Relaxed structures from a DFT study of one He atom in hydrogenated amorphous silicon carbonitride (SiCN:H) with 21% H (modelled as Si46N32C26H28)

They can include metastable forms, forms that only their symmetry keeps from distorting, and reference structures, such as a clean host or a free molecule. Many lattices were held, and may come from another functional. Learned potentials proposed many of the starting structures, and made any amorphous part.

A cell of the film with one added He (26 C, 28 H, 1 He, 32 N and 46 Si atoms), relaxed in r2SCAN+rVV10:
133
Lattice="11.3335 0.0023 -0.0803 0.0021 11.3326 0.0532 -0.0801 0.0533 11.3846" pbc="T T T"
C 6.943 3.181 0.141
N 0.33 1.202 0.284
H 0.14 5.155 0.376
Si 2.826 4.591 0.602
H 6.853 4.121 0.695
Si 10.433 4.195 0.795
H 2.682 10.904 0.822
H 8.334 5.577 1.007
C 2.564 2.89 1.058
N 7.086 0.039 1.258
N 4.9 1.434 1.34
N 9.223 1.47 1.336
Si 6.535 1.761 1.426
C 9.93 10.027 1.436
Si 10.896 1.444 1.708
H 1.629 3.112 1.658
C 8.999 5.019 1.676
Si 8.689 11.226 1.938
N 11.155 3.202 2.002
C 2.649 5.485 2.231
H 1.705 6.052 2.206
H 10.318 9.362 2.216
Si 3.746 2.192 2.339
H 9.489 5.792 2.301
H 3.43 6.25 2.372
H 6.516 8.22 2.43
H 1.955 0.645 2.85
N 7.051 2.583 2.814
N 2.962 0.79 2.911
Si 8.042 4.086 3.036
H 6.043 5.341 2.994
H 8.199 8.306 2.953
C 7.161 8.319 3.314
H 2.326 8.573 3.318
C 11.191 1.009 3.577
N 4.214 3.365 3.637
Si 10.909 2.943 3.683
He 0.015 6.398 3.723
C 8.296 11.254 3.747
C 6.728 5.128 3.843
Si 2.754 4.399 3.893
N 4.929 9.986 3.926
Si 7.873 1.77 4.128
Si 6.759 10 4.091
C 9.136 3.212 4.291
N 2.502 8.498 4.321
Si 3.764 11.31 4.253
Si 10.115 11.027 4.46
C 1.315 3.35 4.558
Si 6.899 6.938 4.563
Si 5.692 3.682 4.705
H 4.658 0.991 4.8
H 2.436 6.489 4.798
Si 4.202 8.662 4.851
N 10.856 9.412 4.868
Si 1.202 1.408 4.997
N 2.941 5.637 5.088
N 5.217 7.229 5.123
N 6.73 2.251 5.416
Si 1.323 9.278 5.45
C 2.248 11.179 5.392
N 8.307 7.245 5.643
Si 9.833 8.23 5.849
N 6.92 10.099 5.817
N 9.684 0.2 5.995
Si 9.004 3.934 6.035
N 10.489 4.759 5.975
H 10.889 7.245 6.03
Si 4.297 6.03 6.066
N 5.137 4.537 6.181
Si 0.638 3.871 6.256
H 10.572 5.591 6.548
C 4.069 9.283 6.54
Si 8.372 10.578 6.617
C 0.461 2.034 6.653
H 3.322 3.089 6.741
N 7.755 4.895 6.884
N 1.529 8.499 6.952
Si 5.664 10.052 7.009
Si 3.061 10.811 7.01
Si 10.182 1.443 7.077
Si 7.364 1.892 7.066
N 8.942 2.595 7.093
Si 8.38 6.443 7.238
H 1.632 5.826 7.405
C 9.14 9.103 7.409
Si 6.208 4.355 7.524
H 9.802 6.441 7.622
N 7.7 0.296 7.701
C 1.219 4.874 7.743
N 3.87 6.651 7.713
Si 3.061 8.259 7.654
C 4.621 0.042 7.835
C 3.175 2.724 7.762
Si 1.643 1.68 8.032
H 10.08 9.375 7.959
C 6.235 2.681 8.162
Si 4.63 1.782 8.341
H 0.282 5.111 8.271
C 1.755 11.169 8.312
N 6.199 9.251 8.467
N 7.723 7.021 8.718
C 10.308 0.82 8.849
Si 7.813 8.719 8.8
Si 0.106 10.77 8.85
Si 2.265 3.938 8.926
Si 8.648 0.147 9.15
N 5.612 4.888 9.119
H 6.985 6.497 9.181
Si 4.377 6.068 9.292
N 3.328 9.06 9.322
Si 4.864 9.995 9.266
H 7.102 1.638 9.548
C 1.282 2.546 9.652
Si 5.899 3.274 9.913
Si 2.123 10.188 9.918
N 4.598 2.078 10.092
Si 10.954 2.076 10.161
C 2.926 5.211 10.234
H 2.179 6.034 10.189
H 4.851 7.169 10.155
N 0.349 9.783 10.198
C 8.458 9.84 10.159
C 7.752 1.152 10.26
N 5.415 10.702 10.719
N 9.857 3.288 10.773
Si 7.088 10.93 11.059
C 2.755 0.059 11.152
Si 4.45 0.738 11.19
Si 1.846 1.675 11.209
H 10.228 7.916 11.17
Si 10.095 9.401 11.165
Si 8.493 2.378 11.329

A cell of the film with one added He (26 C, 28 H, 1 He, 32 N and 46 Si atoms), relaxed in r2SCAN+rVV10:
133
Lattice="11.3335 0.0023 -0.0803 0.0021 11.3326 0.0532 -0.0801 0.0533 11.3846" pbc="T T T"
C 6.919 3.202 0.138
H 10.304 8.064 0.143
N 0.311 1.184 0.211
H 0.264 5.014 0.408
Si 2.726 4.586 0.597
H 6.825 4.145 0.69
Si 10.491 4.092 0.823
H 2.667 10.917 0.821
H 8.446 5.567 1.019
C 2.519 2.88 1.056
N 7.043 0.028 1.275
N 4.878 1.443 1.332
N 9.164 1.544 1.357
Si 6.506 1.786 1.426
C 10.161 10.442 1.451
Si 10.846 1.13 1.652
H 1.538 3.045 1.652
C 9.077 4.978 1.696
N 11.194 3.057 1.972
Si 8.623 11.324 1.973
C 2.599 5.478 2.239
H 10.54 9.721 2.193
Si 3.711 2.192 2.327
H 9.584 5.719 2.347
H 1.667 6.066 2.263
H 3.405 6.22 2.365
H 6.549 8.215 2.432
N 7.015 2.584 2.831
H 1.942 0.646 2.875
N 2.955 0.769 2.903
Si 8.063 4.065 3.035
H 6.067 5.335 2.981
H 8.224 8.299 3.005
C 7.174 8.317 3.33
H 2.32 8.547 3.33
C 11.188 0.93 3.602
Si 10.911 2.837 3.627
N 4.199 3.36 3.623
C 6.744 5.119 3.836
C 8.268 11.253 3.773
Si 2.728 4.376 3.885
N 4.925 9.974 3.941
Si 7.849 1.764 4.141
Si 6.747 9.992 4.113
C 9.141 3.164 4.277
N 2.495 8.48 4.333
Si 3.757 11.302 4.253
C 1.303 3.305 4.538
Si 10.103 10.998 4.496
Si 6.896 6.923 4.572
Si 5.683 3.67 4.682
H 4.649 0.983 4.803
H 2.407 6.462 4.804
Si 4.196 8.646 4.861
N 10.836 9.379 4.882
Si 1.188 1.373 5.004
N 2.921 5.613 5.084
N 5.208 7.209 5.119
N 6.714 2.24 5.424
C 2.249 11.157 5.399
Si 1.317 9.262 5.46
N 8.294 7.235 5.664
N 6.919 10.07 5.839
N 10.475 4.745 5.94
Si 9.824 8.202 5.874
N 9.67 0.166 6.021
Si 8.997 3.912 6.013
Si 4.278 6.009 6.06
H 10.883 7.22 6.053
Si 0.622 3.845 6.218
N 5.128 4.523 6.166
H 10.563 5.566 6.527
C 0.447 2.013 6.648
C 4.069 9.261 6.554
H 3.322 3.06 6.72
Si 8.362 10.553 6.65
N 7.744 4.875 6.877
N 1.518 8.491 6.966
Si 5.663 10.026 7.029
Si 3.062 10.794 7.015
Si 10.169 1.431 7.072
Si 7.352 1.881 7.07
N 8.93 2.581 7.084
Si 8.369 6.418 7.252
H 1.588 5.817 7.372
C 9.141 9.083 7.443
Si 6.193 4.34 7.512
H 9.791 6.402 7.622
N 7.683 0.284 7.72
C 3.171 2.706 7.744
C 1.203 4.851 7.703
N 3.851 6.633 7.711
Si 3.051 8.241 7.661
C 4.62 11.356 7.898
Si 1.635 1.674 8.019
H 10.084 9.359 7.984
C 6.226 2.672 8.164
H 0.262 5.058 8.235
Si 4.624 1.769 8.337
C 1.747 11.158 8.312
N 6.207 9.239 8.497
N 7.729 6.999 8.744
C 10.291 0.817 8.839
Si 7.824 8.699 8.837
Si 0.095 10.775 8.84
Si 2.254 3.936 8.897
N 5.593 4.88 9.107
Si 8.635 0.156 9.165
H 6.979 6.482 9.198
Si 4.352 6.052 9.294
N 3.316 9.052 9.332
Si 4.858 9.982 9.28
He 11.241 6.965 9.514
H 7.082 1.633 9.56
C 1.27 2.551 9.624
Si 5.877 3.277 9.908
Si 2.122 10.195 9.917
N 4.585 2.074 10.085
Si 10.941 2.084 10.131
H 2.143 6.024 10.14
C 2.889 5.204 10.22
H 4.834 7.153 10.153
N 0.334 9.802 10.206
C 8.469 9.845 10.205
C 7.739 1.16 10.277
N 5.405 10.703 10.728
N 9.849 3.291 10.754
C 2.744 0.063 11.147
Si 7.072 10.94 11.072
Si 4.434 0.742 11.187
Si 1.825 1.681 11.187
Si 10.156 9.568 11.207
Si 8.475 2.414 11.328

A cell of the film with one added He (26 C, 28 H, 1 He, 32 N and 46 Si atoms), relaxed in r2SCAN+rVV10:
133
Lattice="11.3335 0.0023 -0.0803 0.0021 11.3326 0.0532 -0.0801 0.0533 11.3846" pbc="T T T"
C 6.899 3.2 0.143
H 10.283 8.061 0.147
N 0.29 1.181 0.217
H 0.255 5 0.413
Si 2.692 4.587 0.602
H 6.805 4.143 0.695
Si 10.473 4.085 0.829
H 2.646 10.914 0.826
H 8.433 5.566 1.022
C 2.498 2.879 1.06
N 7.022 0.025 1.282
N 4.857 1.441 1.337
N 9.143 1.54 1.362
Si 6.485 1.784 1.431
C 10.14 10.439 1.457
Si 10.825 1.128 1.658
H 1.519 3.04 1.657
C 9.06 4.976 1.7
N 11.172 3.049 1.978
Si 8.602 11.32 1.979
C 2.567 5.476 2.245
H 10.519 9.718 2.2
Si 3.69 2.191 2.331
H 1.629 6.055 2.275
H 9.567 5.716 2.353
H 3.365 6.226 2.369
H 6.528 8.211 2.438
N 6.995 2.583 2.836
H 1.921 0.645 2.881
N 2.934 0.769 2.908
Si 8.044 4.063 3.04
H 6.049 5.333 2.986
H 8.204 8.297 3.01
C 7.153 8.315 3.336
H 2.298 8.543 3.336
C 11.167 0.927 3.608
Si 10.89 2.833 3.634
N 4.178 3.36 3.627
C 6.725 5.118 3.842
C 8.247 11.25 3.779
Si 2.706 4.374 3.891
N 4.904 9.971 3.946
Si 7.828 1.762 4.147
Si 6.726 9.989 4.119
C 9.121 3.161 4.283
N 2.474 8.477 4.339
Si 3.736 11.3 4.257
C 1.281 3.302 4.544
Si 10.082 10.994 4.501
Si 6.876 6.921 4.579
Si 5.662 3.669 4.687
H 4.629 0.981 4.808
H 2.386 6.459 4.809
Si 4.175 8.644 4.866
N 10.815 9.376 4.887
Si 1.167 1.37 5.01
N 2.9 5.61 5.089
N 5.187 7.207 5.125
N 6.693 2.238 5.429
C 2.229 11.155 5.404
Si 1.296 9.259 5.466
N 8.274 7.233 5.672
N 6.898 10.066 5.844
N 10.454 4.743 5.947
Si 9.804 8.2 5.88
N 9.649 0.163 6.026
Si 8.976 3.909 6.019
Si 4.258 6.006 6.065
H 10.862 7.216 6.056
Si 0.601 3.842 6.224
N 5.107 4.52 6.171
H 10.542 5.562 6.538
C 4.048 9.257 6.56
C 0.426 2.01 6.653
H 3.302 3.057 6.726
Si 8.34 10.55 6.655
N 7.724 4.873 6.882
N 1.496 8.488 6.972
Si 5.642 10.023 7.035
Si 3.042 10.791 7.02
Si 10.148 1.427 7.077
Si 7.33 1.878 7.076
N 8.909 2.577 7.089
Si 8.35 6.415 7.26
H 1.574 5.81 7.375
Si 6.172 4.338 7.517
C 9.121 9.081 7.45
H 9.772 6.4 7.631
N 7.661 0.28 7.725
C 3.151 2.703 7.75
C 1.183 4.847 7.708
N 3.83 6.63 7.717
Si 3.029 8.238 7.667
C 4.6 11.352 7.904
Si 1.614 1.671 8.024
H 10.064 9.358 7.991
C 6.205 2.669 8.17
H 0.243 5.06 8.239
Si 4.603 1.766 8.343
C 1.726 11.155 8.316
N 6.186 9.234 8.503
C 10.269 0.812 8.843
N 7.71 6.995 8.752
Si 7.803 8.696 8.845
Si 0.074 10.772 8.846
Si 2.233 3.933 8.902
N 5.572 4.877 9.112
Si 8.613 0.153 9.17
H 6.96 6.478 9.206
Si 4.331 6.049 9.3
N 3.296 9.048 9.337
Si 4.838 9.979 9.286
H 7.059 1.629 9.566
C 1.249 2.547 9.629
He 0.02 6.959 9.642
Si 5.856 3.275 9.914
Si 2.102 10.192 9.922
N 4.564 2.071 10.09
Si 10.921 2.079 10.136
H 2.121 6.023 10.138
C 2.866 5.203 10.225
H 4.814 7.15 10.158
N 0.313 9.799 10.212
C 8.448 9.842 10.212
C 7.717 1.157 10.283
N 5.384 10.699 10.734
N 9.829 3.287 10.76
Si 7.051 10.937 11.079
C 2.723 0.06 11.153
Si 4.413 0.74 11.193
Si 1.804 1.679 11.192
Si 10.135 9.565 11.214
Si 8.454 2.411 11.333

A cell of the film with one added He (26 C, 28 H, 1 He, 32 N and 46 Si atoms), relaxed in r2SCAN+rVV10:
133
Lattice="11.3335 0.0023 -0.0803 0.0021 11.3326 0.0532 -0.0801 0.0533 11.3846" pbc="T T T"
C 6.933 3.195 0.13
H 10.319 8.043 0.109
N 0.326 1.176 0.202
He 7.004 7.267 0.236
H 0.261 5.016 0.395
Si 2.747 4.579 0.588
H 6.84 4.138 0.682
Si 10.502 4.085 0.813
H 2.679 10.91 0.809
C 2.535 2.874 1.044
H 8.458 5.549 1.005
N 7.057 0.02 1.265
N 4.892 1.435 1.323
N 9.179 1.533 1.346
Si 6.52 1.778 1.417
C 10.172 10.424 1.438
Si 10.86 1.125 1.643
H 1.554 3.042 1.64
C 9.088 4.967 1.686
N 11.209 3.05 1.961
Si 8.639 11.312 1.962
C 2.607 5.471 2.227
H 1.662 6.039 2.246
H 10.552 9.705 2.182
Si 3.725 2.185 2.317
H 9.593 5.713 2.333
H 3.396 6.23 2.357
H 6.545 8.211 2.436
N 7.03 2.577 2.821
H 1.954 0.641 2.868
N 2.967 0.763 2.892
Si 8.076 4.058 3.026
H 6.081 5.33 2.973
H 8.229 8.292 2.983
C 7.183 8.312 3.324
H 2.334 8.542 3.32
C 11.202 0.925 3.591
Si 10.925 2.833 3.617
N 4.213 3.354 3.613
C 6.758 5.113 3.829
C 8.283 11.246 3.763
Si 2.742 4.37 3.875
N 4.939 9.969 3.931
Si 7.863 1.758 4.132
Si 6.761 9.986 4.105
Si 3.771 11.297 4.243
C 9.155 3.159 4.269
N 2.509 8.475 4.323
C 1.315 3.301 4.53
Si 10.116 10.992 4.486
Si 6.911 6.918 4.565
Si 5.696 3.665 4.674
H 4.662 0.979 4.792
H 2.421 6.456 4.792
Si 4.21 8.642 4.851
N 10.851 9.374 4.872
Si 1.201 1.369 4.995
N 2.936 5.608 5.073
N 5.222 7.204 5.11
N 6.728 2.235 5.414
Si 1.331 9.258 5.449
C 2.262 11.153 5.389
N 8.311 7.23 5.657
N 6.932 10.066 5.83
N 10.487 4.742 5.933
Si 9.84 8.199 5.865
N 9.683 0.162 6.01
Si 9.01 3.907 6.005
Si 4.292 6.004 6.049
H 10.898 7.216 6.046
Si 0.634 3.843 6.212
N 5.142 4.518 6.157
H 10.575 5.562 6.522
C 4.082 9.257 6.544
C 0.459 2.009 6.638
Si 8.375 10.549 6.639
H 3.334 3.057 6.712
N 7.759 4.871 6.869
N 1.531 8.487 6.955
Si 5.675 10.023 7.019
Si 3.075 10.789 7.005
Si 10.182 1.426 7.063
Si 7.365 1.876 7.061
N 8.943 2.576 7.075
Si 8.386 6.413 7.246
H 1.617 5.809 7.359
C 9.154 9.08 7.433
Si 6.207 4.337 7.504
H 9.808 6.401 7.626
N 7.696 0.279 7.71
C 3.183 2.702 7.736
C 1.217 4.851 7.696
N 3.863 6.628 7.699
Si 3.064 8.237 7.65
C 4.633 11.352 7.888
Si 1.647 1.669 8.009
H 10.097 9.355 7.975
C 6.239 2.668 8.155
H 0.28 5.077 8.23
Si 4.636 1.765 8.328
C 1.759 11.153 8.3
N 6.219 9.235 8.487
N 7.739 6.996 8.732
C 10.304 0.809 8.828
Si 7.836 8.696 8.826
Si 0.107 10.767 8.827
Si 2.264 3.93 8.889
N 5.605 4.876 9.099
Si 8.648 0.15 9.155
H 6.987 6.481 9.184
Si 4.361 6.046 9.281
N 3.329 9.047 9.32
Si 4.871 9.978 9.27
H 7.094 1.627 9.551
C 1.282 2.544 9.615
Si 5.89 3.272 9.899
Si 2.134 10.188 9.905
N 4.598 2.068 10.076
Si 10.954 2.075 10.122
H 2.153 6.018 10.134
H 4.832 7.153 10.134
C 2.901 5.198 10.211
N 0.347 9.79 10.191
C 8.482 9.84 10.193
C 7.751 1.153 10.267
N 9.862 3.282 10.745
N 5.418 10.695 10.718
C 2.757 0.056 11.136
Si 7.085 10.933 11.062
Si 4.447 0.736 11.177
Si 1.839 1.675 11.176
Si 10.169 9.553 11.191
Si 8.488 2.406 11.319
